Relaxed surfaces of Co4GeSi7 (P-43m)

Miller indices refer to the conventional cell with roughly a = 5.4 Å. A slab's termination, or an adsorbate's site, needn't be the most stable one. Unless it was free, the lattice is the bulk crystal's, which may come from another functional.

A (111) slab (16 Co, 4 Ge and 28 Si atoms), relaxed in r2SCAN with the first 24 atoms held:
48
Lattice="7.5618 0 0 3.7809 6.5487 0 0 0 24.8249" pbc="T T F"
Si 1.89 1.091 10.097
Si 5.671 1.091 10.097
Si 3.781 4.366 10.097
Si 7.562 4.366 10.097
Co 3.781 2.183 10.898
Co 7.562 2.211 10.859
Co 5.696 5.443 10.859
Co 9.428 5.443 10.859
Ge 0 0 11.641
Si 3.781 0 11.641
Si 1.89 3.274 11.641
Si 5.671 3.274 11.641
Si 3.781 2.183 13.184
Si 7.562 2.183 13.184
Si 5.671 5.457 13.184
Si 9.452 5.457 13.184
Co 3.781 0.028 13.946
Co 1.915 3.26 13.946
Co 5.647 3.26 13.946
Co 0 0 13.986
Si 1.89 1.091 14.728
Si 5.671 1.091 14.728
Si 3.781 4.366 14.728
Ge 7.562 4.366 14.728
Si 5.697 3.289 7.134
Si 9.426 3.289 7.134
Si 7.562 6.519 7.134
Si 0 0 7.161
Co 1.869 1.079 7.791
Co 5.693 1.079 7.791
Co 3.781 4.391 7.791
Co 7.562 4.366 7.809
Ge 3.781 2.183 8.551
Si 7.562 2.187 8.558
Si 5.675 5.455 8.558
Si 9.449 5.455 8.558
Si 0 0 16.268
Si 3.781 0.027 16.274
Si 1.914 3.261 16.274
Si 5.648 3.261 16.274
Co 1.872 1.081 17.016
Co 5.69 1.081 17.016
Co 3.781 4.388 17.016
Co 7.562 4.366 17.049
Si 7.562 2.193 17.646
Si 5.68 5.452 17.646
Si 9.444 5.452 17.646
Ge 3.781 2.183 17.881

A (221) slab (24 Co, 6 Ge and 42 Si atoms), relaxed in r2SCAN with the first 28 atoms held:
72
Lattice="7.5618 0 0 3.7809 11.3427 0 0 0 24.714" pbc="T T F"
Ge 3.781 3.781 10.575
Si 7.562 3.781 10.575
Si 5.671 9.452 10.575
Si 9.452 9.452 10.575
Co 3.781 10.737 11.003
Co 7.562 10.721 11.049
Si 1.89 0.63 11.466
Si 5.671 0.63 11.466
Si 3.781 6.302 11.466
Si 7.562 6.302 11.466
Co 5.696 7.546 11.906
Co 9.428 7.546 11.906
Si 1.89 3.151 12.357
Si 5.671 3.151 12.357
Ge 3.781 8.822 12.357
Si 7.562 8.822 12.357
Co 3.781 4.419 12.831
Co 7.562 4.435 12.786
Si 0 0 13.248
Si 3.781 0 13.248
Si 1.89 5.671 13.248
Si 5.671 5.671 13.248
Co 1.915 1.244 13.688
Co 5.647 1.244 13.688
Si 3.781 2.521 14.139
Ge 7.562 2.521 14.139
Si 5.671 8.192 14.139
Si 9.452 8.192 14.139
Si 5.635 10.727 7.141
Si 9.489 10.727 7.141
Co 3.781 0.722 7.474
Co 7.562 0.69 7.491
Si 1.892 1.869 7.982
Si 5.67 1.869 7.982
Si 7.562 7.569 8.047
Si 3.781 7.609 8.057
Co 5.65 8.822 8.363
Co 9.474 8.822 8.363
Si 1.869 4.462 8.815
Si 5.693 4.462 8.815
Si 3.781 10.116 8.775
Ge 7.562 10.115 8.762
Co 3.781 5.677 9.206
Co 7.562 5.652 9.235
Si 3.781 1.272 9.692
Si 7.562 1.27 9.689
Si 5.676 6.938 9.695
Si 9.448 6.938 9.695
Co 1.863 2.508 10.14
Co 5.699 2.508 10.14
Co 7.562 9.463 14.54
Co 3.781 9.459 14.61
Si 3.781 5.041 15.017
Si 7.562 5.059 15.01
Si 5.679 10.704 15.02
Si 9.444 10.704 15.02
Co 5.657 6.314 15.479
Co 9.467 6.314 15.479
Si 3.781 7.514 15.834
Si 1.914 1.86 15.949
Si 5.648 1.86 15.949
Ge 7.562 7.543 16.107
Co 3.781 3.167 16.33
Co 7.562 3.158 16.369
Si 1.886 4.365 16.636
Si 5.676 4.365 16.636
Si 3.781 10.149 16.726
Si 7.562 10.142 16.703
Co 5.656 11.296 17.219
Co 9.468 11.296 17.219
Si 7.562 1.26 17.532
Ge 3.781 1.335 17.751

A (110) slab (12 Co, 3 Ge and 21 Si atoms), relaxed in r2SCAN with the first 12 atoms held:
36
Lattice="5.347 0 0 0 7.5618 0 0 0 23.4964" pbc="T T F"
Co 1.354 0 10.839
Si 0 1.89 10.815
Si 2.674 1.89 10.815
Co 1.354 3.781 10.791
Si 0 5.671 10.815
Si 2.674 5.671 10.815
Si 0 0 12.706
Si 2.674 0 12.706
Co 3.993 1.866 12.706
Ge 0 3.781 12.706
Si 2.674 3.781 12.706
Co 3.993 5.696 12.706
Co 1.355 0 7.003
Co 1.332 3.781 7.033
Si 0.006 1.918 7.084
Si 2.651 1.888 7.115
Si 0.006 5.643 7.084
Si 2.651 5.673 7.115
Ge 0 0 8.903
Si 2.659 0 8.905
Co 3.991 1.92 8.937
Si 0.01 3.781 8.906
Si 2.654 3.781 8.902
Co 3.991 5.642 8.937
Co 1.352 0 14.54
Si 5.345 1.85 14.628
Si 2.689 1.878 14.612
Co 1.358 3.781 14.618
Si 2.689 5.684 14.612
Si 5.345 5.712 14.628
Si 2.685 0 16.39
Si 2.733 3.781 16.384
Si 5.306 3.781 16.372
Co 4.015 1.904 16.479
Co 4.015 5.658 16.479
Ge 0.125 0 16.653
